Relaxed structures from a DFT study of interstitial H near the interface of amorphous HfO2 on amorphous InGaZnO4

They can include metastable forms and reference structures, such as a clean host or a free molecule. Learned potentials proposed many of the starting structures, and made any amorphous part.

A periodic cell (Ga20HHf40In20O160Zn20, charge +1), relaxed in r2SCAN:
261
Lattice="11 0 0 0 11 0 0 0 26.3517" pbc="T T T"
O 7.882 1.054 0.052
O 6.057 8.401 0.106
In 1.724 9.319 0.241
O 4.375 5.712 0.437
O 5.185 0.087 0.462
Ga 0.864 4.343 0.716
O 3.44 8.272 0.669
In 9.542 2.161 0.902
O 10.372 5.599 0.88
Zn 5.235 2.028 0.999
O 0.211 7.967 1.121
O 7.63 9.789 1.531
Zn 6.977 7.503 1.599
O 7.18 5.432 1.692
In 4.843 9.573 1.825
O 0.742 10.303 1.849
In 1.883 1.048 1.913
In 9.696 9.568 1.865
O 0.739 2.841 1.976
O 1.84 5.367 1.988
Zn 7.269 0.605 2.072
O 3.658 2.161 2.196
Ga 8.994 5.518 2.234
In 3.639 6.604 2.213
O 8.787 7.465 2.301
O 6.625 2.429 2.352
Ga 0.655 6.777 2.477
O 9.224 3.669 2.643
O 9.258 0.861 2.65
O 5.36 7.755 2.787
O 3.201 10.453 2.832
Zn 2.955 3.782 2.898
Zn 6.194 4.214 2.908
O 1.99 7.834 3.131
O 5.846 10.867 3.4
O 4.509 4.889 3.467
O 10.458 5.938 3.64
Ga 1.615 9.622 3.58
Zn 4.231 0.946 3.715
In 0.103 3.852 3.788
Zn 8.149 2.457 3.85
O 10.336 9.299 3.929
O 1.225 0.628 4.096
O 7.664 5.995 4.529
In 9.123 7.611 4.518
In 10.193 0.386 4.598
O 1.994 4 4.585
In 5.788 7.191 4.759
Ga 6.835 10.386 4.846
O 6.772 3.276 5.028
O 3.672 6.823 4.956
O 7.291 8.659 4.99
O 8.168 0.685 5.23
O 10.191 2.645 5.194
O 3.741 1.742 5.394
O 2.066 9.443 5.44
In 3.648 4.807 5.555
Ga 7.266 4.816 5.887
In 2.023 0.634 6.09
Zn 5.431 2.168 6.065
Ga 2.997 8.017 6.13
O 5.975 0.092 6.337
O 5.639 5.602 6.323
O 9.916 7.533 6.474
O 10.961 10.755 6.501
O 4.757 8.471 6.721
Zn 0.388 8.814 6.766
Ga 10.63 3.068 6.938
Ga 7.736 0.984 7.083
O 0.076 4.779 7.422
O 8.341 4.899 7.388
O 1.82 7.45 7.411
Ga 4.877 10.143 7.476
O 0.995 1.936 7.605
O 3.277 4.499 7.581
Ga 9.763 6.109 7.578
O 6.461 2.253 7.706
Zn 5.556 6.962 7.727
O 3.145 10.739 7.71
O 9.19 2.176 7.763
Zn 1.741 5.623 8.084
O 8.456 10.607 8.079
In 10.399 0.409 8.444
O 7.203 7.259 8.686
O 0.592 9.553 8.842
In 7.8 3.473 8.917
O 5.744 10.402 9.058
Zn 2.022 2.289 9.155
In 7.571 9.181 9.248
Ga 4.201 4.533 9.256
O 4.515 6.439 9.264
O 10.261 6.685 9.323
Ga 2.375 10.005 9.25
Zn 5.501 1.395 9.427
O 3.932 2.675 9.546
O 6.098 4.47 10.013
O 3.635 8.903 9.995
O 2.394 5.404 10.103
Ga 10.903 8.34 10.066
O 2.152 0.473 10.287
O 7.174 1.965 10.276
O 10.079 0.937 10.418
Ga 3.154 7.142 10.536
O 9.046 3.969 10.563
In 6.332 6.585 10.55
O 9.276 9.029 10.607
Ga 9.641 5.694 10.765
O 1.328 2.761 10.938
O 1.386 7.896 11.084
O 6.503 8.766 11.091
Ga 4.935 9.844 11.07
In 8.288 0.632 11.348
O 5.07 0.674 11.307
Zn 0.643 0.606 11.55
In 3.39 1.835 11.558
Ga 1.703 4.414 11.616
O 8.188 6.417 11.623
Zn 6.723 3.311 11.698
O 0.005 5.235 11.91
O 4.545 6.744 11.884
O 3.492 3.915 12.126
In 9.85 3.214 12.411
In 8.564 8.428 12.539
O 0.282 9.953 12.564
O 4.25 9.41 12.755
O 7.912 2.149 12.891
Ga 4.46 5.217 12.879
Ga 1.047 8.325 12.959
O 8.101 10.493 13.032
O 6.179 4.508 13.141
O 10.772 1.56 13.19
O 2.651 1.018 13.32
O 10.386 7.496 13.429
O 2.006 6.685 13.457
Zn 5.509 8.222 13.462
O 1.193 3.914 13.575
Zn 7.761 5.765 13.679
O 7.211 7.602 13.845
Zn 10.216 10.727 13.908
O 9.4 4.581 13.977
Hf 0.234 5.694 14.111
Zn 3.298 10.324 14.096
Hf 1.425 2.124 14.442
Hf 7.418 0.969 14.627
O 4.257 5.511 14.711
O 1.871 8.859 14.715
O 5.655 2.255 15.084
Hf 2.98 7.116 15.261
O 4.687 8.213 15.309
Hf 5.673 4.237 15.393
O 8.96 10.872 15.398
O 0.667 0.331 15.49
O 7.358 5.184 15.645
O 8.433 2.345 15.723
O 6.062 10.827 15.717
O 2.876 2.59 15.844
O 1.654 5.616 15.838
O 0.088 2.791 15.921
O 10.21 6.017 15.916
O 3.317 10.725 16.026
H 10.25 7.851 16.063
Hf 9.186 4.25 16.18
Hf 4.531 1.259 16.527
Hf 10.011 1.135 16.576
Hf 1.433 9.824 16.636
Hf 5.823 9.028 16.759
O 7.507 8.041 16.915
O 10.654 8.254 16.861
O 2.321 7.857 17.119
O 5.393 4.292 17.334
Hf 1.764 3.326 17.465
Hf 0.643 6.352 17.48
O 10.89 4.33 17.65
O 10.488 10.558 17.817
O 8.305 4.617 17.943
O 5.061 7.397 17.892
O 5.842 1.476 18.033
Hf 6.721 6.091 18.151
Hf 8.956 8.78 18.183
O 9.327 1.966 18.295
O 3.465 2.292 18.268
O 2.294 10.279 18.331
O 2.094 5.154 18.548
O 5.097 9.919 18.502
O 7.92 10.405 18.549
O 1.018 1.937 18.613
Hf 3.539 8.499 19.018
Hf 5.208 3.22 19.157
O 8.074 7.194 19.213
Hf 9.809 3.773 19.297
O 10.57 6.152 19.291
Hf 9.686 0.424 19.645
Hf 2.552 0.841 19.691
O 5.827 5.29 19.701
O 1.639 7.772 19.656
Hf 6.295 0.261 19.763
O 9.98 8.928 19.948
O 6.833 2.499 20.166
O 4.546 1.27 20.371
Hf 1.371 5.774 20.399
O 8.617 4.774 20.524
O 0.52 0.161 20.6
O 2.985 9.919 20.61
O 0.41 4.042 20.698
O 4.248 7.592 20.652
O 9.697 2.201 20.755
O 4.153 3.83 20.791
O 8.113 0.159 20.904
Hf 9.243 6.679 20.918
Hf 0.785 9.122 21.049
O 2.256 2.009 21.378
O 5.978 9.928 21.438
Hf 4.664 5.718 21.603
Hf 7.524 3.542 21.746
O 0.155 7.015 21.74
Hf 0.373 2.25 21.888
O 7.909 7.831 21.859
O 2.539 5.933 21.994
Hf 4.114 2.336 22.329
O 6.507 5.206 22.282
Hf 4.174 9.225 22.263
Hf 7.894 9.781 22.396
O 10.08 9.554 22.549
O 2.073 8.683 22.597
O 4.019 0.223 22.836
O 8.951 5.636 22.848
O 6.15 2.421 22.871
O 5.083 7.385 23.085
O 4.144 4.291 23.213
O 8.708 2.896 23.256
O 0.601 0.82 23.443
O 0.405 3.412 23.518
Hf 1.523 6.965 23.474
Hf 7.243 6.726 23.564
O 8.514 0.113 24
O 7.248 8.763 24.111
O 3.253 2.118 24.292
Hf 9.677 4.426 24.355
Hf 10.394 10.416 24.371
O 3.957 9.264 24.504
O 6.117 0.306 24.561
Hf 7.303 1.994 24.583
O 0.084 6.022 24.6
O 2.946 6.341 24.704
Hf 4.118 0.24 24.871
O 5.887 5.839 24.885
O 0.61 8.623 24.882
Hf 1.195 2.06 25.005
Hf 3.995 4.348 25.185
O 8.484 6.345 25.252
Hf 4.579 7.419 25.325
O 8.223 3.611 25.608
O 5.56 3.061 25.725
Hf 7.264 10.024 25.791
O 10.789 0.798 25.911
O 10.732 3.339 25.918
Hf 10.146 7.276 25.873
O 9.295 9.251 25.898
O 2.25 3.689 26.007
O 2.375 0.388 26.11
Zn 6.839 4.829 26.25

A periodic cell (Ga20HHf40In20O160Zn20, charge +1), relaxed in r2SCAN:
261
Lattice="11 0 0 0 11 0 0 0 26.3517" pbc="T T T"
O 7.864 1.052 0.069
O 6.037 8.409 0.113
In 1.72 9.324 0.233
O 4.368 5.712 0.443
O 5.181 0.092 0.468
Ga 0.856 4.351 0.722
O 3.426 8.272 0.675
In 9.52 2.175 0.891
O 10.366 5.603 0.887
Zn 5.222 2.029 0.996
O 0.209 7.968 1.127
O 7.615 9.779 1.545
Zn 6.97 7.504 1.585
O 7.172 5.437 1.683
In 4.836 9.569 1.82
O 0.737 10.301 1.848
In 1.873 1.048 1.904
In 9.688 9.573 1.853
O 0.745 2.85 1.987
O 1.83 5.373 1.996
Zn 7.253 0.6 2.065
O 3.651 2.154 2.198
Ga 8.983 5.514 2.231
In 3.623 6.608 2.204
O 8.779 7.46 2.295
O 6.613 2.427 2.35
Ga 0.643 6.779 2.482
O 9.246 0.867 2.642
O 9.214 3.669 2.644
O 5.349 7.746 2.781
O 3.197 10.443 2.833
Zn 2.929 3.78 2.872
Zn 6.171 4.214 2.859
O 1.98 7.829 3.145
O 5.836 10.863 3.399
O 4.5 4.876 3.451
O 10.449 5.936 3.645
Ga 1.611 9.62 3.57
Zn 4.22 0.941 3.711
Zn 8.126 2.447 3.828
In 0.091 3.852 3.79
O 10.321 9.295 3.922
O 1.229 0.608 4.092
O 7.662 5.971 4.514
In 9.103 7.608 4.495
In 10.184 0.388 4.569
O 1.986 3.974 4.578
In 5.779 7.159 4.732
Ga 6.825 10.367 4.835
O 6.764 3.231 5.038
O 3.663 6.791 4.954
O 7.272 8.636 4.995
O 8.16 0.66 5.221
O 10.191 2.617 5.18
O 3.733 1.719 5.402
In 3.657 4.764 5.523
O 2.034 9.407 5.45
Ga 7.258 4.782 5.861
In 2.014 0.616 6.086
Zn 5.424 2.141 6.074
Ga 2.982 7.978 6.126
O 5.97 0.072 6.332
O 5.636 5.572 6.296
O 9.921 7.514 6.446
O 10.939 10.767 6.47
O 4.734 8.462 6.706
Zn 0.383 8.816 6.67
Ga 10.642 3.016 6.919
Ga 7.737 0.966 7.065
O 0.097 4.737 7.334
O 8.335 4.859 7.36
O 1.819 7.397 7.418
O 3.294 4.408 7.545
Ga 9.771 6.041 7.483
Ga 4.864 10.13 7.462
O 1.001 1.901 7.626
O 6.465 2.222 7.714
Zn 5.566 6.954 7.668
O 3.134 10.722 7.715
O 9.2 2.152 7.768
Zn 1.762 5.547 8.018
O 8.454 10.597 8.074
In 10.401 0.386 8.432
O 7.181 7.259 8.656
O 0.601 9.537 8.744
In 7.809 3.443 8.91
O 5.728 10.372 9.049
Zn 2.036 2.206 9.18
Ga 4.215 4.464 9.209
O 4.516 6.386 9.179
O 10.202 6.568 9.24
In 7.549 9.176 9.221
Ga 2.375 9.955 9.244
Zn 5.513 1.35 9.437
O 3.938 2.617 9.567
Ga 10.83 8.24 9.8
O 6.099 4.432 9.97
O 3.639 8.864 10.014
O 2.421 5.318 10.051
O 2.18 0.397 10.327
O 7.184 1.937 10.28
O 10.143 0.812 10.442
Ga 3.179 7.067 10.407
In 6.316 6.545 10.495
O 9.306 8.965 10.533
O 9.068 3.888 10.588
Ga 9.638 5.626 10.748
O 1.33 7.808 10.813
O 1.333 2.692 10.959
O 6.521 8.748 11.084
Ga 4.927 9.803 11.109
O 5.095 0.628 11.324
In 8.32 0.629 11.344
O 8.157 6.349 11.548
Zn 0.694 0.528 11.597
In 3.422 1.803 11.594
Ga 1.711 4.361 11.586
Zn 6.785 3.299 11.7
O 4.518 6.713 11.802
O 0.053 5.239 11.858
O 3.473 3.895 12.151
In 9.947 3.171 12.446
In 8.463 8.37 12.437
Ga 0.883 8.118 12.571
Ga 4.468 5.215 12.841
O 4.265 9.4 12.812
O 0.606 9.902 12.825
O 7.977 2.123 12.888
O 8.266 10.439 13.005
O 6.168 4.49 13.104
O 10.845 1.475 13.203
O 10.293 7.431 13.229
O 2.776 1.041 13.408
O 1.936 6.855 13.46
Zn 5.49 8.175 13.519
O 1.142 3.894 13.572
Zn 7.768 5.714 13.64
O 7.182 7.531 13.792
O 9.405 4.573 13.94
Zn 10.186 10.669 13.883
Hf 0.212 5.699 14.113
H 1.413 9.498 14.191
Zn 3.604 10.434 14.246
Hf 1.473 2.1 14.5
Hf 7.476 1.027 14.668
O 4.241 5.604 14.656
O 1.872 9.028 14.939
O 5.714 2.322 15.085
Hf 2.952 7.19 15.271
O 4.67 8.268 15.337
Hf 5.636 4.299 15.394
O 9.034 10.941 15.412
O 0.754 0.368 15.626
O 7.339 5.197 15.605
O 6.176 10.863 15.705
O 8.469 2.393 15.752
O 1.637 5.687 15.793
O 2.91 2.698 15.851
O 0.121 2.845 15.914
O 10.188 6.048 15.861
O 3.554 10.785 16.13
Hf 9.165 4.313 16.195
Hf 10.059 1.216 16.608
Hf 4.563 1.394 16.568
Hf 5.776 9.139 16.803
Hf 1.208 9.765 16.862
O 7.446 8.125 16.956
O 2.335 7.869 17.147
O 10.734 8.275 17.172
O 5.369 4.312 17.328
Hf 0.567 6.433 17.441
Hf 1.762 3.397 17.482
O 10.859 4.376 17.639
O 8.277 4.696 17.938
O 5.028 7.45 17.912
O 10.465 10.636 17.872
O 5.868 1.511 18.076
Hf 6.696 6.178 18.172
Hf 8.982 8.797 18.181
O 9.331 2.036 18.317
O 3.475 2.345 18.284
O 2.276 10.301 18.383
O 2.08 5.197 18.543
O 1.03 1.985 18.61
O 5.112 9.944 18.598
O 7.946 10.467 18.606
Hf 3.528 8.529 19.052
Hf 5.218 3.269 19.186
O 8.068 7.233 19.221
Hf 9.801 3.848 19.312
O 10.56 6.158 19.314
Hf 9.626 0.488 19.676
Hf 2.555 0.887 19.709
O 5.794 5.346 19.702
O 1.638 7.822 19.711
Hf 6.293 0.284 19.801
O 9.945 8.934 20.006
O 6.835 2.557 20.198
O 4.546 1.314 20.394
Hf 1.363 5.812 20.381
O 8.588 4.834 20.522
O 0.476 0.214 20.619
O 2.975 9.972 20.648
O 0.414 4.064 20.703
O 4.243 7.631 20.685
O 9.654 2.275 20.785
O 4.144 3.862 20.804
Hf 9.24 6.731 20.922
O 8.092 0.216 20.975
Hf 0.756 9.166 21.077
O 2.25 2.034 21.396
O 5.972 9.948 21.479
Hf 4.651 5.747 21.614
Hf 7.555 3.575 21.771
O 0.141 7.035 21.763
Hf 0.358 2.279 21.89
O 7.889 7.844 21.883
O 2.529 5.954 21.992
Hf 4.116 2.366 22.34
O 6.493 5.224 22.288
Hf 4.156 9.253 22.279
Hf 7.88 9.795 22.422
O 2.057 8.707 22.619
O 10.07 9.568 22.579
O 4.011 0.253 22.853
O 6.154 2.453 22.891
O 8.932 5.622 22.86
O 5.07 7.403 23.11
O 4.133 4.313 23.222
O 8.714 2.897 23.293
O 0.587 0.84 23.455
O 0.404 3.431 23.528
Hf 1.512 6.976 23.466
Hf 7.234 6.729 23.573
O 8.505 0.121 24.03
O 7.246 8.767 24.135
O 3.252 2.146 24.31
Hf 9.673 4.437 24.373
Hf 10.388 10.434 24.389
O 3.942 9.284 24.521
O 6.11 0.312 24.564
Hf 7.297 2 24.591
O 0.077 6.036 24.61
O 2.933 6.349 24.714
Hf 4.112 0.26 24.878
O 5.877 5.846 24.892
O 0.594 8.639 24.893
Hf 1.189 2.077 25.008
Hf 3.983 4.355 25.19
O 8.478 6.346 25.264
Hf 4.565 7.426 25.319
O 8.227 3.605 25.643
O 5.555 3.07 25.734
Hf 7.252 10.031 25.799
O 10.784 0.816 25.93
O 10.732 3.349 25.927
Hf 10.139 7.285 25.88
O 9.288 9.262 25.921
O 2.245 3.698 26.025
O 2.368 0.398 26.116
Zn 6.831 4.828 26.242

A periodic cell (Ga20HHf40In20O160Zn20, charge +1), relaxed in r2SCAN:
261
Lattice="11 0 0 0 11 0 0 0 26.3517" pbc="T T T"
O 7.88 1.051 0.056
O 6.058 8.406 0.103
In 1.727 9.324 0.234
O 4.383 5.715 0.438
O 5.187 0.094 0.464
Ga 0.878 4.35 0.713
O 3.441 8.276 0.67
In 9.54 2.17 0.887
O 10.386 5.609 0.889
Zn 5.238 2.031 0.99
O 0.213 7.975 1.121
O 7.634 9.785 1.533
Zn 6.988 7.517 1.592
O 7.191 5.443 1.681
In 4.845 9.577 1.82
In 1.889 1.055 1.903
In 9.702 9.571 1.861
O 0.748 10.308 1.85
O 0.757 2.854 1.981
O 1.849 5.377 1.987
Zn 7.271 0.606 2.063
O 3.665 2.167 2.194
Ga 9.002 5.526 2.237
In 3.642 6.614 2.203
O 8.792 7.469 2.313
O 6.621 2.433 2.357
Ga 0.657 6.781 2.474
O 9.257 0.874 2.647
O 9.229 3.676 2.64
O 5.366 7.758 2.781
O 3.206 10.461 2.831
Zn 2.951 3.789 2.887
Zn 6.185 4.226 2.861
O 1.99 7.838 3.138
O 5.852 10.87 3.398
O 4.516 4.893 3.461
O 10.467 5.944 3.647
Ga 1.62 9.63 3.573
Zn 4.24 0.954 3.708
Zn 8.142 2.466 3.834
In 0.106 3.855 3.786
O 10.336 9.307 3.932
O 1.226 0.638 4.094
O 7.676 5.994 4.533
In 9.13 7.617 4.521
In 10.194 0.394 4.59
O 1.999 4.004 4.583
In 5.801 7.183 4.742
Ga 6.839 10.387 4.843
O 3.686 6.827 4.954
O 7.293 8.659 5.003
O 6.793 3.264 5.052
O 8.173 0.685 5.227
O 10.198 2.651 5.195
O 3.746 1.748 5.392
O 2.074 9.458 5.436
In 3.659 4.806 5.539
Ga 7.276 4.815 5.889
In 2.024 0.647 6.081
Zn 5.434 2.177 6.064
Ga 3.001 8.026 6.113
O 5.976 0.101 6.333
O 5.645 5.6 6.317
O 9.913 7.543 6.488
O 10.966 10.755 6.502
O 4.75 8.486 6.726
Zn 0.394 8.818 6.761
Ga 10.632 3.078 6.934
Ga 7.736 1.006 7.069
O 0.075 4.789 7.427
O 8.343 4.91 7.4
O 1.825 7.462 7.398
Ga 4.868 10.161 7.467
O 0.994 1.942 7.601
O 3.281 4.503 7.567
Ga 9.764 6.119 7.591
O 6.457 2.258 7.716
Zn 5.543 6.966 7.707
O 3.141 10.763 7.718
O 9.192 2.187 7.765
Zn 1.746 5.634 8.053
O 8.452 10.628 8.067
In 10.401 0.412 8.434
O 7.192 7.261 8.671
In 7.813 3.479 8.921
O 0.594 9.55 8.86
O 5.732 10.404 9.057
Zn 2.002 2.299 9.159
Ga 4.2 4.533 9.234
In 7.547 9.191 9.188
Ga 2.372 10.023 9.248
O 4.513 6.445 9.256
O 10.27 6.689 9.341
Zn 5.492 1.404 9.429
O 3.914 2.684 9.555
O 6.099 4.47 9.993
O 3.614 8.911 10.014
O 2.387 5.425 10.075
Ga 10.896 8.35 10.09
O 2.13 0.479 10.304
O 7.165 1.982 10.277
O 10.098 0.916 10.413
In 6.324 6.562 10.523
Ga 3.15 7.145 10.53
O 9.083 3.962 10.58
O 9.246 9.044 10.569
Ga 9.668 5.686 10.783
O 1.286 2.792 10.92
O 1.367 7.885 11.134
O 6.489 8.759 11.066
Ga 4.913 9.849 11.094
O 5.046 0.678 11.301
In 8.303 0.669 11.338
Zn 0.634 0.53 11.572
In 3.364 1.844 11.568
Ga 1.698 4.437 11.572
O 8.195 6.424 11.605
Zn 6.74 3.314 11.706
O 0.048 5.309 11.949
O 4.536 6.742 11.879
O 3.464 3.932 12.119
In 9.9 3.183 12.421
In 8.331 8.493 12.398
O 0.203 9.864 12.572
O 4.238 9.396 12.775
O 7.935 2.161 12.885
Ga 4.463 5.21 12.875
Ga 1.103 8.325 13.009
O 8.028 10.514 13.001
O 6.182 4.514 13.117
O 10.778 1.492 13.175
O 2.639 0.963 13.301
O 1.971 6.664 13.5
Zn 5.456 8.168 13.501
O 1.178 3.802 13.567
O 10.32 7.489 13.59
Zn 7.795 5.749 13.668
O 7.194 7.583 13.826
Zn 10.184 10.701 13.919
O 9.425 4.558 13.96
Hf 0.338 5.535 14.179
Zn 3.339 10.304 14.171
Hf 1.432 2.013 14.492
H 10.046 7.736 14.491
Hf 7.388 0.981 14.622
O 4.271 5.522 14.703
O 1.864 8.837 14.74
O 5.638 2.26 15.062
Hf 2.995 7.112 15.314
O 4.691 8.216 15.334
Hf 5.682 4.238 15.398
O 8.931 10.873 15.379
O 0.639 0.283 15.505
O 7.373 5.178 15.613
O 8.4 2.348 15.726
O 6.061 10.826 15.709
O 2.866 2.595 15.835
O 0.059 2.783 15.9
O 1.694 5.557 15.87
O 10.238 5.986 15.883
O 3.319 10.74 16.055
Hf 9.183 4.244 16.189
Hf 4.517 1.261 16.529
Hf 9.977 1.145 16.569
Hf 1.296 9.733 16.728
Hf 5.849 9.039 16.788
O 7.522 8.037 16.914
O 2.376 7.83 17.141
O 10.782 8.241 17.082
O 5.4 4.292 17.328
Hf 1.771 3.363 17.471
Hf 0.592 6.394 17.466
O 10.879 4.327 17.648
O 10.484 10.592 17.806
O 8.302 4.624 17.941
O 5.085 7.405 17.903
O 5.851 1.472 18.027
Hf 9.037 8.75 18.142
Hf 6.742 6.108 18.171
O 9.325 1.972 18.294
O 3.472 2.292 18.254
O 2.246 10.258 18.35
O 5.099 9.923 18.514
O 7.948 10.394 18.536
O 1.028 1.977 18.634
O 2.106 5.145 18.566
Hf 3.542 8.498 19.028
Hf 5.217 3.215 19.154
O 8.113 7.19 19.207
Hf 9.823 3.767 19.305
O 10.583 6.141 19.306
Hf 9.676 0.407 19.644
Hf 6.31 0.253 19.748
Hf 2.554 0.846 19.681
O 5.837 5.291 19.705
O 1.66 7.773 19.687
O 9.984 8.968 19.96
O 6.841 2.5 20.16
O 4.556 1.273 20.361
Hf 1.382 5.769 20.388
O 8.625 4.772 20.527
O 0.523 0.173 20.604
O 3.001 9.926 20.61
O 0.411 4.038 20.715
O 4.264 7.592 20.657
O 9.696 2.193 20.755
O 4.165 3.828 20.789
O 8.109 0.163 20.908
Hf 9.255 6.677 20.923
Hf 0.793 9.128 21.046
O 2.267 2.004 21.374
O 5.985 9.924 21.437
Hf 4.67 5.716 21.601
Hf 7.528 3.539 21.74
O 0.158 7.024 21.747
Hf 0.379 2.237 21.876
O 7.91 7.827 21.856
O 2.547 5.932 21.992
Hf 4.122 2.333 22.322
O 6.514 5.204 22.284
Hf 4.183 9.226 22.259
Hf 7.9 9.777 22.391
O 2.082 8.687 22.599
O 10.079 9.556 22.559
O 4.028 0.224 22.835
O 6.156 2.417 22.87
O 8.959 5.64 22.855
O 5.091 7.386 23.09
O 4.152 4.288 23.211
O 8.708 2.898 23.255
O 0.611 0.815 23.446
O 0.406 3.4 23.516
Hf 1.531 6.966 23.462
Hf 7.249 6.725 23.561
O 8.516 0.117 24.004
O 7.258 8.762 24.111
O 3.259 2.118 24.29
Hf 9.692 4.419 24.346
Hf 10.398 10.419 24.37
O 3.961 9.266 24.506
O 6.12 0.303 24.561
Hf 7.306 1.992 24.579
O 0.093 6.021 24.6
O 2.953 6.34 24.704
Hf 4.122 0.242 24.867
O 5.892 5.837 24.883
O 0.613 8.627 24.882
Hf 1.202 2.065 25
Hf 4.007 4.35 25.181
O 8.487 6.344 25.261
Hf 4.582 7.42 25.319
O 8.244 3.599 25.616
O 5.573 3.061 25.72
Hf 7.271 10.024 25.787
O 10.791 0.81 25.914
O 10.748 3.35 25.921
Hf 10.154 7.276 25.869
O 9.301 9.253 25.902
O 2.265 3.689 26.01
O 2.379 0.389 26.111
Zn 6.873 4.842 26.232
